Relaxed surfaces of Na4Fe5Ge7O24 (P1)

Miller indices refer to the conventional cell with roughly a = 10.0 Å, b = 8.9 Å, c = 5.5 Å, alpha = 90.0°, beta = 107.5°, gamma = 90.0°. A slab's termination, or an adsorbate's site, needn't be the most stable one. Unless it was free, the lattice is the bulk crystal's, which may come from another functional.

A (1-10) slab (20 Fe, 28 Ge, 16 Na and 96 O atoms), relaxed in r2SCAN+U with the first 80 atoms held:
160
Lattice="11.0249 0 0 -2.5695 13.1704 0 0 0 27.5281" pbc="T T F"
O 2.02 0.936 10.093
O 7.532 0.936 10.093
O -0.853 4.617 10.092
O 4.66 4.617 10.092
Ge 0.583 5.629 10.054
Ge 6.096 5.629 10.054
O 3.562 7.495 10.127
O 9.074 7.495 10.127
O 0.527 11.241 10.061
O 6.039 11.241 10.061
Ge 2.015 12.184 10.057
Ge 7.527 12.184 10.057
O 1.904 4.469 10.244
O 7.417 4.469 10.244
Na 0.003 2.329 10.44
Na 5.515 2.329 10.44
O 3.27 10.971 10.369
O 8.783 10.971 10.369
Na 1.503 8.92 10.52
Na 7.016 8.92 10.52
O 4.553 0.236 11.311
O 10.065 0.236 11.311
Ge 3.338 4.47 11.264
Ge 8.85 4.47 11.264
O 0.577 6.845 11.313
O 6.09 6.845 11.313
Ge -0.742 11.054 11.289
Ge 4.771 11.054 11.289
Fe 2.772 1.108 11.874
Fe 8.284 1.108 11.874
O 3.541 2.891 11.93
O 9.054 2.891 11.93
Fe -1.209 7.662 11.914
Fe 4.303 7.662 11.914
O -0.45 9.475 11.926
O 5.062 9.475 11.926
O 3.333 5.816 12.38
O 8.845 5.816 12.38
O -0.764 12.433 12.37
O 4.748 12.433 12.37
O 0.994 1.786 12.648
O 6.506 1.786 12.648
O 2.537 8.275 12.718
O 8.049 8.275 12.718
O 0.778 4.706 13.067
O 6.29 4.706 13.067
Fe 1.548 6.494 13.158
Fe 7.061 6.494 13.158
O 2.21 11.393 13.193
O 7.722 11.393 13.193
Fe -2.531 13.169 13.163
Fe 2.982 13.169 13.163
O 3.743 0.792 13.734
O 9.256 0.792 13.734
O -0.243 7.342 13.742
O 5.269 7.342 13.742
Fe 2.494 9.753 13.69
Fe 8.006 9.753 13.69
Ge 0.977 3.141 13.757
Ge 6.489 3.141 13.757
Na 4.292 5.281 14.527
Na 9.805 5.281 14.527
Na 0.217 11.82 14.507
Na 5.73 11.82 14.507
O -1.491 9.834 14.643
O 4.021 9.834 14.643
O 2.401 3.151 14.789
O 7.913 3.151 14.789
O 0.758 0.173 14.942
O 6.271 0.173 14.942
O -0.35 3.016 14.929
O 5.163 3.016 14.929
O 2.282 6.646 14.94
O 7.795 6.646 14.94
Ge 3.729 1.998 14.999
Ge 9.241 1.998 14.999
Ge -0.269 8.597 14.972
Ge 5.244 8.597 14.972
O 1.194 9.543 14.978
O 6.707 9.543 14.978
O 0.684 7.704 6.096
O 6.197 7.703 6.097
O 4.752 1.042 6.2
O 10.265 1.042 6.199
O -0.46 4.291 6.491
O 5.054 4.29 6.492
O 1.004 10.77 6.48
O 6.515 10.77 6.481
Fe -0.086 6.115 6.834
Fe 5.428 6.115 6.833
Fe 1.4 12.601 6.861
Fe 6.912 12.601 6.861
Fe 4.962 2.578 6.954
Fe 10.473 2.578 6.954
Ge 0.905 9.118 7.082
Ge 6.418 9.118 7.083
O 2.291 0.024 7.389
O 7.803 0.024 7.388
O 3.723 6.659 7.38
O 9.235 6.66 7.38
O 0.913 2.52 8.026
O 6.425 2.518 8.028
Na 2.764 4.663 8.01
Na 8.276 4.663 8.009
Na -1.242 11.275 8.109
Na 4.267 11.274 8.103
O 3.589 2.521 8.184
O 9.102 2.52 8.183
O -0.484 9.133 8.23
O 2.286 9.066 8.203
O 5.029 9.132 8.23
O 7.798 9.067 8.204
Ge 2.221 1.426 8.425
Ge 7.733 1.426 8.425
O 0.874 6.195 8.448
O 6.387 6.195 8.448
Ge 3.672 8.008 8.47
Ge 9.185 8.009 8.47
O 2.392 12.684 8.453
O 7.905 12.686 8.453
O 3.452 1.474 16.618
O 8.965 1.474 16.618
Ge 2.059 6.168 16.597
Ge 7.572 6.168 16.597
O -0.681 8.073 16.572
O 4.832 8.073 16.572
Ge -1.907 12.796 16.597
Ge 3.605 12.796 16.597
O 0.655 5.089 16.757
O 6.168 5.09 16.757
Na 2.891 9.458 16.823
Na 8.404 9.459 16.824
O 2.271 11.651 16.832
O 7.784 11.651 16.831
O -0.492 11.775 16.816
O 5.02 11.775 16.816
Na 1.545 2.952 17.033
Na 7.057 2.952 17.032
O 3.385 5.064 16.96
O 8.897 5.063 16.961
O 1.977 7.546 17.647
O 7.49 7.546 17.647
O 0.593 0.978 17.684
O 6.105 0.978 17.684
Ge -0.671 5.068 17.981
Ge 4.841 5.068 17.981
Ge 0.865 11.667 17.959
Ge 6.378 11.667 17.958
Fe 4.413 1.548 18.241
Fe 9.926 1.548 18.241
Fe 0.291 8.147 18.197
Fe 5.804 8.147 18.197
O 0.731 10.001 18.518
O 6.244 10.001 18.518
O 4.831 3.409 18.576
O 10.344 3.409 18.576
O -0.449 6.527 18.91
O 5.064 6.527 18.91
O 1.087 13.1 18.931
O 6.6 13.1 18.931

A (1-10) slab with H added as an adsorbate (20 Fe, 28 Ge, 1 H, 16 Na and 96 O atoms, net moment 1 μB), relaxed in r2SCAN+U with the first 40 atoms held:
161
Lattice="11.0249 0 0 -2.5695 13.1704 0 0 0 27.5281" pbc="T T F"
O -0.449 6.527 6.118
O 5.064 6.527 6.118
O 1.087 13.1 6.097
O 6.6 13.1 6.097
O 4.831 3.409 6.452
O 10.344 3.409 6.452
O 0.731 10.001 6.51
O 6.244 10.001 6.51
Fe 4.413 1.548 6.787
Fe 9.926 1.548 6.787
Fe 0.291 8.147 6.831
Fe 5.804 8.147 6.831
Ge -0.671 5.068 7.047
Ge 4.841 5.068 7.047
Ge 0.865 11.667 7.069
Ge 6.378 11.667 7.069
O 0.593 0.978 7.343
O 6.105 0.978 7.343
O 1.977 7.546 7.381
O 7.49 7.546 7.381
Na 1.545 2.952 7.995
Na 7.057 2.952 7.996
O 3.385 5.064 8.067
O 8.897 5.063 8.067
Na 2.891 9.458 8.204
Na 8.404 9.459 8.203
O 2.271 11.651 8.196
O 7.784 11.651 8.196
O -0.492 11.775 8.212
O 5.02 11.775 8.212
O 0.655 5.089 8.271
O 6.168 5.09 8.271
O 3.452 1.474 8.41
O 8.965 1.474 8.41
Ge 2.059 6.168 8.431
Ge 7.572 6.168 8.431
Ge -1.907 12.796 8.431
Ge 3.605 12.796 8.431
O -0.681 8.073 8.456
O 4.832 8.073 8.455
Ge 3.746 2.031 10.03
Ge 9.258 2.025 10.033
O 1.204 9.557 10.045
O 6.717 9.556 10.047
O 0.764 0.094 10.098
O 6.286 0.097 10.096
O -0.308 3.012 10.062
O 5.206 3.016 10.063
O 2.282 6.562 10.099
O 7.795 6.559 10.1
Ge -0.273 8.626 10.065
Ge 5.24 8.625 10.065
O 2.444 3.212 10.248
O 7.96 3.213 10.251
Na 4.315 5.292 10.436
Na 9.828 5.289 10.436
O -1.478 9.885 10.402
O 4.038 9.885 10.405
Na 0.235 11.846 10.482
Na 5.748 11.844 10.485
O 3.764 0.804 11.273
O 9.276 0.804 11.284
Ge 0.997 3.153 11.257
Ge 6.512 3.155 11.257
O -0.233 7.348 11.265
O 5.281 7.349 11.268
Fe 2.499 9.772 11.327
Fe 8.012 9.772 11.331
Fe 1.56 6.487 11.842
Fe 7.076 6.489 11.844
O 2.224 11.396 11.816
O 7.735 11.395 11.826
Fe -2.52 13.154 11.836
Fe 3.001 13.152 11.831
O 0.774 4.715 11.956
O 6.289 4.716 11.96
O 2.57 8.293 12.248
O 8.083 8.289 12.251
O 1.023 1.787 12.352
O 6.543 1.79 12.353
O 3.338 5.833 12.654
O 8.851 5.83 12.666
O -0.754 12.446 12.66
O 4.766 12.444 12.669
O 3.598 2.896 13.049
O -0.378 9.47 13.045
Fe 2.791 1.139 13.133
O 9.131 2.888 13.068
Fe -1.195 7.681 13.098
Fe 4.313 7.682 13.097
O 5.138 9.465 13.06
Fe 8.301 1.141 13.159
O 4.581 0.234 13.682
O 10.085 0.234 13.723
Ge 3.352 4.463 13.731
Ge 8.879 4.457 13.741
O 0.587 6.837 13.694
O 6.102 6.835 13.699
Ge -0.72 11.034 13.684
Ge 4.799 11.032 13.695
Na 1.507 8.897 14.527
Na 7.028 8.888 14.528
Na 5.531 2.313 14.61
O 3.277 10.902 14.594
O 8.796 10.904 14.602
Na 0.027 2.319 14.656
O 1.898 4.4 14.728
O 7.416 4.375 14.729
O 3.563 7.649 14.849
O 2.113 1.08 14.922
O 7.572 1.096 14.933
O 4.656 4.618 14.933
Ge 0.614 5.606 14.936
Ge 6.128 5.577 14.91
O 9.106 7.671 14.859
O 0.53 11.241 14.942
Ge 2.042 12.142 14.879
Ge 7.554 12.131 14.91
O -0.861 4.638 14.959
O 6.038 11.234 14.964
O 0.94 6.211 16.524
O 6.456 6.157 16.513
Ge 3.704 8.045 16.533
Ge 9.245 8.073 16.544
O 7.952 12.598 16.537
O 2.44 12.655 16.484
Ge 2.399 1.525 16.582
Ge 7.905 1.493 16.598
O 9.38 2.431 16.724
O 3.87 2.498 16.726
O 5.089 9.134 16.769
O 7.852 9.111 16.849
O -0.421 9.191 16.79
Na -1.107 11.358 16.831
O 2.357 9.133 16.856
Na 4.31 11.29 16.864
Na 2.811 4.632 16.993
Na 8.395 4.647 16.979
O 1.209 2.687 17.094
O 6.732 2.646 17.21
O 7.911 0.048 17.595
O 2.391 0.116 17.621
O 3.782 6.654 17.562
O 9.304 6.695 17.584
Ge 6.453 9.097 17.933
Ge 0.958 9.177 17.95
Fe 5.127 2.6 18.068
Fe -0.363 2.711 18.055
Fe 5.487 6.106 18.118
Fe 6.954 12.499 18.116
Fe 1.502 12.635 18.105
Fe -0.011 6.172 18.174
O 5.093 4.306 18.525
O 1.045 10.833 18.542
O -0.366 4.43 18.626
O 6.508 10.739 18.579
O 4.894 1.037 18.781
O 6.241 7.674 18.901
O 0.745 7.761 18.924
O 10.391 0.908 18.995
H 0.074 0.714 19.62

A (1-10) slab with H added as an adsorbate (20 Fe, 28 Ge, 1 H, 16 Na and 96 O atoms, net moment 1 μB), relaxed in r2SCAN+U with the first 40 atoms held:
161
Lattice="11.0249 0 0 -2.5695 13.1704 0 0 0 27.5281" pbc="T T F"
O -0.449 6.527 6.118
O 5.064 6.527 6.118
O 1.087 13.1 6.097
O 6.6 13.1 6.097
O 4.831 3.409 6.452
O 10.344 3.409 6.452
O 0.731 10.001 6.51
O 6.244 10.001 6.51
Fe 4.413 1.548 6.787
Fe 9.926 1.548 6.787
Fe 0.291 8.147 6.831
Fe 5.804 8.147 6.831
Ge -0.671 5.068 7.047
Ge 4.841 5.068 7.047
Ge 0.865 11.667 7.069
Ge 6.378 11.667 7.069
O 0.593 0.978 7.343
O 6.105 0.978 7.343
O 1.977 7.546 7.381
O 7.49 7.546 7.381
Na 1.545 2.952 7.995
Na 7.057 2.952 7.996
O 3.385 5.064 8.067
O 8.897 5.063 8.067
Na 2.891 9.458 8.204
Na 8.404 9.459 8.203
O 2.271 11.651 8.196
O 7.784 11.651 8.196
O -0.492 11.775 8.212
O 5.02 11.775 8.212
O 0.655 5.089 8.271
O 6.168 5.09 8.271
O 3.452 1.474 8.41
O 8.965 1.474 8.41
Ge 2.059 6.168 8.431
Ge 7.572 6.168 8.431
Ge -1.907 12.796 8.431
Ge 3.605 12.796 8.431
O -0.681 8.073 8.456
O 4.832 8.073 8.455
Ge 3.743 2.028 10.031
Ge 9.261 2.029 10.029
O 1.199 9.553 10.043
O 0.764 0.088 10.101
O 6.286 0.104 10.093
O -0.305 3.012 10.065
O 5.203 3.015 10.062
O 2.274 6.559 10.101
O 7.797 6.557 10.101
Ge -0.279 8.622 10.068
Ge 5.244 8.621 10.066
O 6.72 9.555 10.054
O 2.443 3.212 10.252
O 7.962 3.214 10.251
Na 4.305 5.284 10.44
Na 9.83 5.294 10.439
O -1.484 9.88 10.401
O 4.04 9.88 10.402
Na 0.224 11.837 10.493
Na 5.76 11.84 10.473
O 3.761 0.802 11.274
O 9.278 0.801 11.274
Ge 0.998 3.152 11.265
Ge 6.511 3.155 11.253
O 5.282 7.336 11.26
O -0.237 7.353 11.277
Fe 2.498 9.767 11.316
Fe 8.014 9.766 11.343
Fe 1.552 6.488 11.848
Fe 7.077 6.486 11.847
O 2.222 11.393 11.799
O 7.743 11.39 11.842
Fe 2.995 13.144 11.824
Fe -2.513 13.151 11.844
O 0.768 4.714 11.962
O 6.29 4.712 11.962
O 2.57 8.291 12.243
O 6.547 1.787 12.345
O 8.078 8.285 12.26
O 1.024 1.785 12.358
O 4.765 12.435 12.645
O 3.336 5.824 12.652
O 8.851 5.837 12.673
O -0.759 12.45 12.681
O 5.156 9.444 13.035
Fe 2.791 1.137 13.146
Fe 8.315 1.137 13.116
O 3.594 2.894 13.053
O 9.132 2.883 13.068
Fe -1.204 7.688 13.127
Fe 4.317 7.663 13.086
O -0.417 9.485 13.064
O 4.585 0.223 13.68
O 10.075 0.235 13.709
Ge 3.354 4.462 13.742
Ge 8.891 4.458 13.738
O 0.586 6.844 13.699
O 6.108 6.821 13.703
Ge -0.736 11.046 13.72
Ge 4.796 11.011 13.653
Na 1.522 8.904 14.518
O 3.267 10.863 14.537
Na 5.51 2.302 14.566
Na 7.007 8.883 14.577
Na 0.041 2.325 14.714
O 1.902 4.404 14.741
O 7.426 4.36 14.723
O 8.797 10.954 14.673
O 3.569 7.626 14.832
O 2.14 1.083 14.942
O 7.562 1.053 14.91
O 4.669 4.598 14.931
Ge 0.621 5.615 14.948
Ge 6.139 5.562 14.916
O 9.108 7.705 14.894
O 6.015 11.229 14.94
Ge 2.055 12.118 14.864
Ge 7.516 12.155 14.924
O -0.856 4.653 14.951
O 0.535 11.236 14.956
Ge 7.938 1.634 16.489
O 6.472 6.143 16.518
O 0.934 6.212 16.537
Ge 3.712 8.016 16.517
O 2.513 12.597 16.464
O 7.812 12.692 16.545
Ge 2.409 1.505 16.614
O 9.431 2.472 16.63
Ge 9.253 8.098 16.586
O 5.111 9.095 16.723
O 3.882 2.487 16.77
O 2.357 9.092 16.828
O -0.419 9.222 16.842
Na 4.412 11.252 16.771
O 7.871 9.153 16.903
Na -1.184 11.372 16.89
Na 2.751 4.606 17.049
Na 8.462 4.683 16.98
O 1.204 2.629 17.137
O 6.765 2.751 17.145
O 3.796 6.624 17.546
O 2.478 0.07 17.614
O 7.751 0.2 17.636
O 9.309 6.712 17.613
Ge 6.435 9.148 17.944
Fe 5.181 2.611 18.045
Ge 0.988 9.152 17.963
Fe -0.378 2.598 18.134
Fe 5.504 6.116 18.122
Fe 1.575 12.586 18.086
H 7.008 0.436 18.235
Fe -0.015 6.133 18.2
Fe 7.001 12.633 18.249
O 5.121 4.295 18.546
O 6.41 10.818 18.516
O -0.38 4.386 18.603
O 1.148 10.806 18.561
O 5.143 0.98 18.699
O 10.233 0.975 18.932
O 0.774 7.736 18.932
O 6.216 7.709 18.896

A (1-10) slab with H added as an adsorbate (20 Fe, 28 Ge, 1 H, 16 Na and 96 O atoms, net moment 1 μB), relaxed in r2SCAN+U with the first 40 atoms held:
161
Lattice="11.0249 0 0 -2.5695 13.1704 0 0 0 27.5281" pbc="T T F"
O -0.449 6.527 6.118
O 5.064 6.527 6.118
O 1.087 13.1 6.097
O 6.6 13.1 6.097
O 4.831 3.409 6.452
O 10.344 3.409 6.452
O 0.731 10.001 6.51
O 6.244 10.001 6.51
Fe 4.413 1.548 6.787
Fe 9.926 1.548 6.787
Fe 0.291 8.147 6.831
Fe 5.804 8.147 6.831
Ge -0.671 5.068 7.047
Ge 4.841 5.068 7.047
Ge 0.865 11.667 7.069
Ge 6.378 11.667 7.069
O 0.593 0.978 7.343
O 6.105 0.978 7.343
O 1.977 7.546 7.381
O 7.49 7.546 7.381
Na 1.545 2.952 7.995
Na 7.057 2.952 7.996
O 3.385 5.064 8.067
O 8.897 5.063 8.067
Na 2.891 9.458 8.204
Na 8.404 9.459 8.203
O 2.271 11.651 8.196
O 7.784 11.651 8.196
O -0.492 11.775 8.212
O 5.02 11.775 8.212
O 0.655 5.089 8.271
O 6.168 5.09 8.271
O 3.452 1.474 8.41
O 8.965 1.474 8.41
Ge 2.059 6.168 8.431
Ge 7.572 6.168 8.431
Ge -1.907 12.796 8.431
Ge 3.605 12.796 8.431
O -0.681 8.073 8.456
O 4.832 8.073 8.455
Ge 3.745 2.031 10.029
Ge 9.258 2.025 10.033
O 1.204 9.556 10.045
O 6.719 9.556 10.047
O 0.765 0.094 10.098
O 6.287 0.098 10.096
O -0.309 3.013 10.061
O 5.205 3.018 10.062
O 2.281 6.562 10.099
O 7.795 6.558 10.1
Ge -0.274 8.626 10.065
Ge 5.242 8.626 10.064
O 2.443 3.213 10.247
O 7.96 3.212 10.25
Na 4.314 5.291 10.436
Na 9.827 5.288 10.437
O -1.478 9.885 10.402
O 4.039 9.886 10.404
Na 0.233 11.845 10.484
Na 5.749 11.846 10.486
O 3.764 0.803 11.271
O 9.277 0.804 11.284
Ge 0.996 3.154 11.256
Ge 6.512 3.155 11.256
O -0.234 7.349 11.266
O 5.282 7.349 11.266
Fe 2.5 9.772 11.325
Fe 8.013 9.772 11.331
Fe 1.559 6.488 11.844
Fe 7.077 6.488 11.845
O 2.226 11.397 11.812
O 7.737 11.395 11.825
Fe -2.52 13.154 11.837
Fe 3.001 13.152 11.831
O 0.774 4.715 11.957
O 6.29 4.714 11.962
O 2.571 8.294 12.248
O 1.024 1.787 12.35
O 6.543 1.789 12.35
O 8.084 8.291 12.25
O 3.339 5.836 12.652
O 8.852 5.833 12.667
O -0.756 12.446 12.663
O 4.765 12.445 12.671
O 3.601 2.898 13.043
O -0.38 9.471 13.046
Fe 2.792 1.141 13.131
O 9.129 2.89 13.063
Fe -1.194 7.681 13.1
Fe 4.315 7.681 13.093
O 5.142 9.465 13.057
Fe 8.301 1.143 13.162
O 4.578 0.233 13.68
O 10.082 0.235 13.726
Ge 3.356 4.464 13.729
Ge 8.883 4.458 13.74
O 0.589 6.837 13.693
O 6.106 6.836 13.696
Ge -0.722 11.034 13.688
Ge 4.799 11.031 13.693
Na 1.514 8.901 14.521
Na 7.033 8.894 14.528
Na 5.529 2.315 14.595
O 3.273 10.897 14.585
O 8.793 10.906 14.606
Na 0.03 2.32 14.653
O 1.902 4.4 14.727
O 7.42 4.378 14.731
O 3.573 7.648 14.847
O 2.113 1.09 14.916
O 7.564 1.109 14.932
O 4.659 4.62 14.928
Ge 0.618 5.604 14.935
Ge 6.132 5.579 14.909
O 9.111 7.674 14.861
O 0.529 11.24 14.944
Ge 2.042 12.141 14.877
Ge 7.552 12.134 14.915
O -0.856 4.637 14.956
O 6.036 11.235 14.965
O 0.94 6.206 16.525
O 6.453 6.156 16.514
Ge 3.704 8.039 16.532
Ge 9.246 8.07 16.547
O 7.953 12.601 16.544
O 2.452 12.651 16.481
Ge 2.412 1.527 16.575
Ge 7.912 1.488 16.598
O 9.399 2.409 16.712
O 3.888 2.494 16.713
O 2.35 9.122 16.843
O 5.086 9.132 16.777
O 7.846 9.103 16.848
O -0.427 9.193 16.799
Na -1.109 11.36 16.846
Na 4.306 11.28 16.854
Na 2.811 4.626 16.994
Na 8.39 4.637 16.979
O 1.224 2.685 17.1
O 6.76 2.649 17.236
O 7.906 0.029 17.574
O 2.412 0.108 17.596
O 3.778 6.65 17.563
O 9.303 6.688 17.583
Ge 6.453 9.091 17.938
Ge 0.96 9.175 17.949
Fe 5.138 2.597 18.059
Fe -0.353 2.697 18.054
Fe 5.483 6.101 18.118
Fe 6.95 12.493 18.117
Fe 1.514 12.634 18.103
Fe -0.011 6.163 18.174
O 5.091 4.302 18.522
O 1.06 10.831 18.541
O -0.367 4.417 18.626
O 6.514 10.733 18.588
O 4.903 1.04 18.777
O 6.235 7.669 18.907
O 0.746 7.758 18.924
O 10.348 0.918 19.002
H 10.694 0.829 19.895
